Relaxed crystal structures

ScTi3O6 (P-62m), relaxed in r2SCAN+U:
{"group": "P-62m", "cell": {"a": 5.846, "c": 3.751}, "sites": [["Sc", "1a", 0, 0, 0], ["Ti", "3g", 0.4189, 0, 0.5], ["O", "3f", 0.3616, 0, 0], ["O", "3g", 0.7429, 0, 0.5]]}

ScTi3O6 (P1), relaxed in r2SCAN+U:
{"group": "P1", "cell": {"a": 5.209, "b": 5.224, "c": 5.551, "alpha": 117.87, "beta": 90.08, "gamma": 119.8}, "sites": [["Sc", "1a", 0, 0, 0], ["Ti", "1a", 0.2864, 0.5742, 0.8747], ["Ti", "1a", 0.4909, 0.987, 0.4874], ["Ti", "1a", 0.7866, 0.5722, 0.3795], ["O", "1a", 0.0927, 0.7761, 0.1796], ["O", "1a", 0.1856, 0.7829, 0.6832], ["O", "1a", 0.3928, 0.4873, 0.1868], ["O", "1a", 0.5674, 0.478, 0.6864], ["O", "1a", 0.6875, 0.0995, 0.1826], ["O", "1a", 0.875, 0.0732, 0.6644]]}

ScTi3O6 (I213), relaxed in r2SCAN+U:
{"group": "I2_13", "cell": {"a": 9.653}, "sites": [["Sc", "8a", 0.0014, 0.0014, 0.0014], ["Ti", "12b", 0.288, 0, 0.25], ["Ti", "12b", 0.7782, 0, 0.25], ["O", "24c", 0.0944, 0.1439, 0.6271], ["O", "24c", 0.1005, 0.3528, 0.1329]]}

ScTi3O6 (C2/m), relaxed in r2SCAN+U:
{"group": "I2/m", "cell": {"a": 10.397, "b": 3.083, "c": 15.574, "beta": 112.03}, "sites": [["Sc", "4i", 0.1546, 0, 0.0376], ["Ti", "4i", 0.146, 0, 0.284], ["Ti", "4i", 0.1458, 0, 0.5398], ["Ti", "4i", 0.1482, 0, 0.787], ["O", "2b", 0, 0.5, 0], ["O", "4i", -0.0006, 0.5, 0.2519], ["O", "2d", 0, 0.5, 0.5], ["O", "4i", 0.2005, 0, 0.1773], ["O", "4i", 0.1953, 0, 0.4249], ["O", "4i", 0.1947, 0, 0.6746], ["O", "4i", 0.2017, 0, 0.9212]]}

ScTi3O6 (Cmmm), relaxed in r2SCAN+U:
{"group": "Cmmm", "cell": {"a": 6.205, "b": 7.761, "c": 9.571}, "sites": [["Sc", "4k", 0, 0, 0.1535], ["Ti", "4l", 0, 0.5, 0.1482], ["Ti", "8m", 0.25, 0.25, 0.3559], ["O", "4g", 0.2489, 0, 0], ["O", "4j", 0, 0.2486, 0.5], ["O", "8n", 0, 0.2576, 0.203], ["O", "8o", 0.2476, 0, 0.3076]]}

ScTi3O6 (C2), relaxed in r2SCAN+U:
{"group": "C2", "cell": {"a": 4.956, "b": 9.629, "c": 4.954, "beta": 103.09}, "sites": [["Sc", "2a", 0, 0.154, 0], ["Ti", "2a", 0, 0.8568, 0], ["Ti", "2b", 0, 0.6559, 0.5], ["Ti", "2b", 0, 0.3625, 0.5], ["O", "4c", 0.251, 0.0065, 0.2496], ["O", "4c", 0.2565, 0.2081, 0.7428], ["O", "4c", 0.2524, 0.8133, 0.752]]}

ScTi3O6 (C2/c), relaxed in r2SCAN+U:
{"group": "C2/c", "cell": {"a": 4.951, "b": 9.478, "c": 9.94, "beta": 104.55}, "sites": [["Sc", "4e", 0, 0.156, 0.25], ["Ti", "4e", 0, 0.8476, 0.25], ["Ti", "8f", 0.5002, 0.14, 0.5015], ["O", "8f", 0.2466, -0.0003, 0.372], ["O", "8f", 0.7353, 0.1974, 0.377], ["O", "8f", 0.2555, 0.1926, 0.6195]]}

ScTi3O6 (C2), relaxed in r2SCAN+U:
{"group": "C2", "cell": {"a": 4.95, "b": 9.68, "c": 9.906, "beta": 104.14}, "sites": [["Sc", "2a", 0, 0.143, 0], ["Sc", "2b", 0, 0.8473, 0.5], ["Ti", "2a", 0, 0.8454, 0], ["Ti", "2b", 0, 0.1515, 0.5], ["Ti", "4c", 0.5088, 0.1459, 0.2531], ["Ti", "4c", 0.5041, 0.8522, 0.2482], ["O", "4c", 0.2551, 0.9971, 0.1249], ["O", "4c", 0.7579, 0.0001, 0.3772], ["O", "4c", 0.7467, 0.1975, 0.1285], ["O", "4c", 0.2686, 0.8011, 0.3749], ["O", "4c", 0.2601, 0.1956, 0.371], ["O", "4c", 0.7515, 0.803, 0.1244]]}

Sc2O3 (Immm), no spin, relaxed in r2SCAN+U:
{"group": "Immm", "cell": {"a": 3.123, "b": 4.047, "c": 9.917}, "sites": [["Sc", "4i", 0, 0, 0.153], ["O", "2b", 0, 0.5, 0.5], ["O", "4j", 0.5, 0, 0.2936]]}

ScTi3O6 (P21/m), relaxed in r2SCAN+U:
{"group": "P2_1/m", "cell": {"a": 7.633, "b": 5.593, "c": 9.882, "beta": 89.2}, "sites": [["Sc", "2e", 0.0127, 0.25, 0.0956], ["Sc", "2e", 0.7574, 0.25, 0.8413], ["Ti", "2e", 0.2582, 0.25, 0.3484], ["Ti", "2e", 0.5033, 0.25, 0.5955], ["Ti", "4f", 0.1259, -0.001, 0.624], ["Ti", "4f", 0.3754, -0.0012, 0.8744], ["O", "2e", 0.0233, 0.25, 0.487], ["O", "2e", 0.2714, 0.25, 0.7355], ["O", "2e", 0.5203, 0.25, 0.9866], ["O", "2e", 0.7721, 0.25, 0.2385], ["O", "4f", 0.0818, 0.0086, 0.2561], ["O", "4f", 0.1717, 0.5082, 0.9971], ["O", "4f", 0.3319, 0.008, 0.5007], ["O", "4f", 0.4229, 0.507, 0.2518]]}
